Relaxed surfaces of Ho2Ni2Al (Immm)

Miller indices refer to the conventional cell with roughly a = 4.2 Å, b = 5.3 Å, c = 8.2 Å. A slab's termination, or an adsorbate's site, needn't be the most stable one. Unless it was free, the lattice is the bulk crystal's, which may come from another functional.

A (001) slab with NH added as an adsorbate (4 Al, 1 H, 8 Ho, 1 N and 8 Ni atoms), relaxed in RPBE with the first 10 atoms held:
22
Lattice="4.1917 5.4454 0 -4.1917 5.4454 0 0 0 22.9386" pbc="T T F"
Ho 0 0 6.606
Ho 0 5.445 6.606
Ni -2.096 4.145 8.026
Ni 2.096 4.145 8.026
Ni -2.096 6.746 8.026
Ni 2.096 6.746 8.026
Al 0 2.723 8.113
Al 0 8.168 8.113
Ho 0 0 9.867
Ho 0 5.445 9.867
Ho -2.064 8.17 10.683
Ho 2.064 8.17 10.683
Ni 0 1.384 12.256
Ni 0 4.069 12.256
Al -2.097 5.449 12.379
Al 2.097 5.449 12.379
Ni 0 6.893 12.361
Ni 0 9.449 12.364
Ho -1.744 2.719 14.09
Ho 1.744 2.719 14.09
N 0 2.736 15.373
H 0 2.761 16.402

A (001) slab (4 Al, 8 Ho and 8 Ni atoms), relaxed in RPBE with the first 10 atoms held:
20
Lattice="4.1917 5.4454 0 -4.1917 5.4454 0 0 0 22.9386" pbc="T T F"
Ho 0 0 6.606
Ho 0 5.445 6.606
Ni -2.096 4.145 8.026
Ni 2.096 4.145 8.026
Ni -2.096 6.746 8.026
Ni 2.096 6.746 8.026
Al 0 2.723 8.113
Al 0 8.168 8.113
Ho 0 0 9.867
Ho 0 5.445 9.867
Ho -2.097 2.723 10.574
Ho 2.097 2.723 10.574
Al -2.096 5.446 12.33
Al 2.096 5.446 12.33
Ni 0 1.419 12.411
Ni 0 4.028 12.411
Ni 0 6.866 12.41
Ni 0 9.472 12.41
Ho -2.093 2.724 13.827
Ho 2.093 2.724 13.827

A (001) slab with NH2 added as an adsorbate (4 Al, 2 H, 8 Ho, 1 N and 8 Ni atoms), relaxed in RPBE with the first 10 atoms held:
23
Lattice="4.1917 5.4454 0 -4.1917 5.4454 0 0 0 22.9386" pbc="T T F"
Ho 0 0 6.606
Ho 0 5.445 6.606
Ni -2.096 4.145 8.026
Ni 2.096 4.145 8.026
Ni -2.096 6.746 8.026
Ni 2.096 6.746 8.026
Al 0 2.723 8.113
Al 0 8.168 8.113
Ho 0 0 9.867
Ho 0 5.445 9.867
Ho -2.057 2.723 10.627
Ho 2.057 2.723 10.627
Ni 0 6.844 12.28
Ni 0 9.494 12.279
Ni 0 1.436 12.409
Ni 0 4.012 12.409
Al -2.096 5.447 12.376
Al 2.096 5.447 12.376
Ho -1.835 8.171 13.951
Ho 1.835 8.171 13.951
N 0 8.173 15.531
H 0 7.362 16.163
H 0 8.994 16.151

A (001) slab with NH2 added as an adsorbate (4 Al, 2 H, 8 Ho, 1 N and 8 Ni atoms), relaxed in RPBE with the first 10 atoms held:
23
Lattice="4.1917 5.4454 0 -4.1917 5.4454 0 0 0 22.9386" pbc="T T F"
Ho 0 0 6.606
Ho 0 5.445 6.606
Ni -2.096 4.145 8.026
Ni 2.096 4.145 8.026
Ni -2.096 6.746 8.026
Ni 2.096 6.746 8.026
Al 0 2.723 8.113
Al 0 8.168 8.113
Ho 0 0 9.867
Ho 0 5.445 9.867
Ho -2.096 2.722 10.588
Ho 2.095 2.723 10.633
Al 2.096 5.43 12.343
Al -2.096 5.462 12.342
Ni -0.031 1.423 12.367
Ni -0.03 4.023 12.367
Ni 0.031 6.868 12.365
Ni 0.03 9.469 12.366
Ho -2.096 2.724 13.841
Ho -2.094 8.17 14.014
N 2.111 2.741 16.194
H 2.124 3.564 16.802
H -2.08 7.376 16.819
